Relaxed structures: Fm-3m NbN(100) on P4/mmm FePd(001)

4 cells of NbN(100) on 5 of FePd(001), with [01-1] along [120]; the film is strained by −3.1% and −3.1% in the plane and +1.3% along its normal. The learned potential PET-MAD placed the film on the substrate, for up to three pairs of terminations. DFT then relaxed up to 6 Å on each side of the interface, with the rest of the substrate held and the rest of the film rigid, and the same atoms of each slab alone.

The strained slab of Fm-3m NbN(100) alone (24 N and 24 Nb atoms), relaxed in r2SCAN+rVV10:
48
Lattice="2.6999 5.3998 0 -5.3998 2.6999 0 0 0 25.6" pbc="T T F"
N -1.377 1.338 6.904
N -4.077 2.687 6.903
N -0.028 4.037 6.904
N -2.727 5.388 6.903
Nb 0.647 2.012 7.272
Nb -2.051 3.363 7.272
Nb 1.999 4.713 7.272
Nb -0.703 6.062 7.272
Nb -1.384 1.335 9.222
Nb -4.07 2.69 9.222
Nb -0.02 4.04 9.222
Nb -2.734 5.384 9.222
N 0.642 2.011 9.45
N -2.046 3.364 9.45
N 2.003 4.714 9.45
N -0.708 6.061 9.45
N -1.382 1.336 11.512
N -4.072 2.689 11.512
N -0.023 4.039 11.512
N -2.732 5.386 11.512
Nb 0.643 2.012 11.798
Nb -2.048 3.365 11.798
Nb 2.002 4.715 11.798
Nb -0.707 6.062 11.798
Nb -1.376 1.332 13.913
N 0.648 2.006 13.915
Nb -4.076 2.682 13.913
N -2.052 3.356 13.915
Nb -0.026 4.032 13.913
N 1.998 4.706 13.915
Nb -2.726 5.382 13.913
N -0.702 6.056 13.915
N -1.372 1.334 16.094
N -4.072 2.684 16.094
N -0.022 4.034 16.094
N -2.722 5.383 16.094
Nb 0.653 2.01 16.322
Nb -2.047 3.36 16.322
Nb 2.003 4.71 16.322
Nb -0.697 6.06 16.322
Nb -1.371 1.33 18.258
Nb -4.071 2.68 18.258
Nb -0.021 4.03 18.258
Nb -2.721 5.38 18.258
N 0.654 2.005 18.567
N -2.046 3.355 18.567
N 2.004 4.705 18.567
N -0.696 6.055 18.567
